Relaxed structures: Fm-3m Ag(111) on Pnma SrH2(100)

15 cells of Ag(111) on 4 of SrH2(100), with [31-4] along [021]; the film is strained by +2.2% and +1.0% in the plane and −1.0% along its normal. The learned potential PET-MAD placed the film on the substrate, for up to three pairs of terminations. DFT then relaxed up to 6 Å on each side of the interface, with the rest of the substrate held and the rest of the film rigid, and the same atoms of each slab alone.

The interface (Ag75H96Sr48), relaxed in r2SCAN+rVV10:
219
Lattice="7.6627 7.2865 0 -7.6627 7.2865 0 0 0 43.2" pbc="T T F"
H -4.786 4.979 7.074
H -0.955 4.979 7.074
H 2.877 4.979 7.074
H -0.955 12.266 7.074
H -4.784 7.912 7.348
H -0.952 7.912 7.348
H 2.879 7.912 7.348
H 6.71 7.912 7.348
Sr -2.866 6.364 7.943
Sr 0.965 6.364 7.943
Sr 4.797 6.364 7.943
Sr 0.965 13.65 7.943
Sr -0.955 2.851 8.295
Sr 2.877 2.851 8.295
Sr -0.955 10.138 8.295
Sr 2.877 10.138 8.295
H -2.873 4.082 8.886
H 0.959 4.082 8.886
H -2.873 11.369 8.886
H 0.959 11.369 8.886
H 0.962 1.266 9.531
H -2.869 8.553 9.531
H 0.962 8.553 9.531
H 4.794 8.553 9.531
H -4.786 5.961 9.915
H -0.955 5.961 9.915
H 2.877 5.961 9.915
H -0.955 13.247 9.915
H -0.955 3.109 10.7
H 2.876 3.109 10.7
H -0.955 10.395 10.7
H 2.876 10.395 10.7
Sr -2.87 4.469 11.27
Sr 0.961 4.469 11.27
Sr -2.87 11.755 11.27
Sr 0.961 11.755 11.27
Sr -4.787 8.076 11.362
Sr -0.956 8.076 11.362
Sr 2.876 8.076 11.362
Sr 6.707 8.076 11.362
H -6.703 6.769 12.007
H -2.872 6.769 12.007
H 0.96 6.769 12.007
H 4.791 6.769 12.007
H 0.958 2.345 12.734
H -2.873 9.632 12.734
H 0.958 9.632 12.734
H 4.789 9.632 12.734
H -4.789 4.941 13.072
H -0.958 4.941 13.072
H 2.874 4.941 13.072
H -0.958 12.228 13.072
H -4.789 7.804 13.824
H -0.958 7.804 13.824
H 2.874 7.804 13.824
H 6.705 7.804 13.824
Sr -6.705 6.466 14.416
Sr -2.873 6.466 14.416
Sr 0.958 6.466 14.416
Sr 4.789 6.466 14.416
Sr -0.958 2.823 14.549
Sr 2.874 2.823 14.549
Sr -0.958 10.11 14.549
Sr 2.874 10.11 14.549
H -2.873 4.161 15.142
H 0.958 4.161 15.142
H -2.873 11.448 15.142
H 0.958 11.448 15.142
H 0.958 1.298 15.894
H -2.873 8.585 15.894
H 0.958 8.585 15.894
H 4.789 8.585 15.894
H -4.789 5.988 16.231
H -0.958 5.988 16.231
H 2.873 5.988 16.231
H -0.958 13.275 16.231
H -0.958 3.125 16.983
H 2.874 3.125 16.983
H -0.958 10.412 16.983
H 2.874 10.412 16.983
Sr -2.873 4.463 17.576
Sr 0.958 4.463 17.576
Sr -2.873 11.75 17.576
Sr 0.958 11.75 17.576
Sr -4.789 8.107 17.709
Sr -0.958 8.106 17.709
Sr 2.873 8.107 17.709
Sr 6.705 8.106 17.709
H -6.705 6.768 18.301
H -2.873 6.768 18.301
H 0.958 6.768 18.301
H 4.789 6.769 18.301
H 0.958 2.345 19.053
H -2.873 9.632 19.053
H 0.958 9.632 19.053
H 4.789 9.632 19.053
H -4.789 4.941 19.391
H -0.958 4.941 19.391
H 2.874 4.941 19.391
H -0.958 12.228 19.391
H -0.96 7.795 20.132
H 6.702 7.802 20.121
H -4.791 7.814 20.152
H 2.873 7.813 20.152
Sr -6.714 6.477 20.72
Sr -2.871 6.474 20.742
Sr 0.952 6.476 20.742
Sr 4.794 6.474 20.723
Sr 2.856 2.856 20.826
Sr -0.962 10.097 20.843
Sr 2.887 10.142 20.824
Sr -0.96 2.808 20.894
H -2.87 11.458 21.404
H 0.948 11.458 21.392
H -2.85 4.18 21.478
H 0.93 4.181 21.477
H 0.902 1.264 22.192
H 4.838 8.548 22.195
H -2.857 8.608 22.192
H 0.935 8.611 22.192
H -4.783 5.989 22.544
H 2.86 5.991 22.55
H -0.964 13.271 22.634
H -0.961 6.016 22.685
H 2.828 3.191 23.201
H 2.912 10.477 23.199
H -0.963 3.145 23.335
H -0.966 10.433 23.256
Sr -2.892 11.709 23.829
Sr 0.964 11.71 23.809
Sr -2.875 4.465 23.946
Sr 0.949 4.466 23.944
Sr -4.812 8.168 23.922
Sr 2.887 8.17 23.924
Sr 6.699 8.104 24.107
Sr -0.963 8.171 24.09
H -6.543 6.612 24.817
H 4.608 6.611 24.841
H -2.973 6.859 24.821
H 1.05 6.86 24.825
H 1.03 2.102 25.016
H 4.707 9.386 25.026
H -3.047 9.592 25.072
H 1.108 9.596 25.055
Ag -6.122 6.046 26.636
Ag 4.18 6.062 26.668
Ag -3.408 7.325 26.733
Ag 1.489 7.329 26.735
Ag -3.489 10.281 26.746
Ag 1.543 10.309 26.72
Ag 1.48 1.716 26.784
Ag 4.25 8.998 26.797
Ag -0.969 3.172 26.894
Ag -0.961 5.912 26.879
Ag -0.958 11.83 26.882
Ag -3.64 4.534 26.976
Ag 1.717 4.532 26.971
Ag 6.705 7.414 27.083
Ag -0.959 8.918 27.064
Ag -5.194 7.435 28.997
Ag 2.466 8.912 29.034
Ag 2.517 6.04 29.134
Ag -2.675 11.825 29.097
Ag 2.392 11.815 29.125
Ag -0.048 1.654 29.187
Ag 2.511 3.03 29.153
Ag -2.642 3.071 29.197
Ag -0.041 4.536 29.199
Ag -2.643 6.004 29.187
Ag -0.037 7.416 29.175
Ag 4.968 7.463 29.17
Ag -2.689 8.887 29.174
Ag -0.065 10.376 29.202
Ag -0.042 13.261 29.201
Ag 0.805 3.077 31.458
Ag -1.749 4.535 31.458
Ag 3.36 4.535 31.458
Ag -4.303 5.992 31.458
Ag 0.805 5.992 31.458
Ag 5.914 5.992 31.458
Ag -6.857 7.449 31.458
Ag -1.749 7.449 31.458
Ag 3.36 7.449 31.458
Ag -4.303 8.907 31.458
Ag 0.805 8.907 31.458
Ag 5.914 8.907 31.458
Ag -1.749 10.364 31.458
Ag 3.36 10.364 31.458
Ag 0.805 11.821 31.458
Ag 1.658 1.615 33.787
Ag -0.896 3.072 33.787
Ag -3.45 4.529 33.787
Ag 1.658 4.529 33.787
Ag -6.005 5.987 33.787
Ag -0.896 5.987 33.787
Ag 4.212 5.987 33.787
Ag -3.45 7.444 33.787
Ag 1.658 7.444 33.787
Ag 6.766 7.444 33.787
Ag -0.896 8.901 33.787
Ag 4.212 8.901 33.787
Ag -3.45 10.358 33.787
Ag 1.658 10.358 33.787
Ag -0.896 11.816 33.787
Ag -0.045 1.619 36.118
Ag -2.599 3.076 36.118
Ag 2.51 3.076 36.118
Ag -0.045 4.533 36.118
Ag -2.599 5.991 36.118
Ag 2.51 5.991 36.118
Ag -5.153 7.448 36.118
Ag -0.045 7.448 36.118
Ag 5.064 7.448 36.118
Ag -2.599 8.905 36.118
Ag 2.51 8.905 36.118
Ag -0.045 10.363 36.118
Ag -2.599 11.82 36.118
Ag 2.51 11.82 36.118
Ag -0.045 13.277 36.118

The strained slab of Fm-3m Ag(111) alone (Ag75), relaxed in r2SCAN+rVV10:
75
Lattice="7.6627 7.2865 0 -7.6627 7.2865 0 0 0 22.4" pbc="T T F"
Ag 1.57 1.648 6.598
Ag -0.984 3.106 6.598
Ag -3.54 4.562 6.599
Ag 1.572 4.563 6.598
Ag -6.093 6.02 6.598
Ag -0.985 6.02 6.598
Ag 4.124 6.02 6.598
Ag -3.538 7.477 6.598
Ag 1.57 7.478 6.598
Ag 6.678 7.478 6.598
Ag -0.985 8.935 6.597
Ag 4.125 8.934 6.598
Ag -3.538 10.391 6.598
Ag 1.569 10.392 6.598
Ag -0.984 11.85 6.598
Ag -0.112 1.647 8.898
Ag -2.666 3.104 8.898
Ag 2.442 3.104 8.899
Ag -0.111 4.562 8.898
Ag -2.666 6.019 8.898
Ag 2.442 6.02 8.898
Ag -5.221 7.476 8.898
Ag -0.112 7.477 8.898
Ag 4.996 7.476 8.898
Ag -2.667 8.933 8.898
Ag 2.442 8.935 8.898
Ag -0.113 10.391 8.898
Ag -2.667 11.848 8.898
Ag 2.441 11.848 8.898
Ag -0.113 13.306 8.898
Ag 0.766 3.103 11.192
Ag -1.789 4.561 11.192
Ag 3.32 4.561 11.192
Ag -4.343 6.018 11.192
Ag 0.766 6.018 11.192
Ag 5.874 6.018 11.192
Ag -6.897 7.476 11.192
Ag -1.789 7.476 11.192
Ag 3.32 7.475 11.192
Ag -4.343 8.933 11.192
Ag 0.766 8.933 11.192
Ag 5.874 8.933 11.192
Ag -1.789 10.39 11.192
Ag 3.32 10.39 11.192
Ag 0.766 11.847 11.192
Ag 1.618 1.641 13.522
Ag -0.936 3.098 13.522
Ag -3.49 4.556 13.522
Ag 1.618 4.556 13.522
Ag -6.045 6.013 13.522
Ag -0.936 6.013 13.522
Ag 4.172 6.013 13.522
Ag -3.49 7.47 13.522
Ag 1.618 7.47 13.522
Ag 6.726 7.47 13.522
Ag -0.936 8.927 13.522
Ag 4.172 8.927 13.522
Ag -3.49 10.385 13.522
Ag 1.618 10.385 13.522
Ag -0.936 11.842 13.522
Ag -0.085 1.645 15.852
Ag -2.639 3.102 15.852
Ag 2.47 3.102 15.852
Ag -0.085 4.559 15.852
Ag -2.639 6.017 15.852
Ag 2.47 6.017 15.852
Ag -5.193 7.474 15.852
Ag -0.085 7.474 15.852
Ag 5.024 7.474 15.852
Ag -2.639 8.931 15.852
Ag 2.47 8.931 15.852
Ag -0.085 10.389 15.852
Ag -2.639 11.846 15.852
Ag 2.47 11.846 15.852
Ag -0.085 13.303 15.852
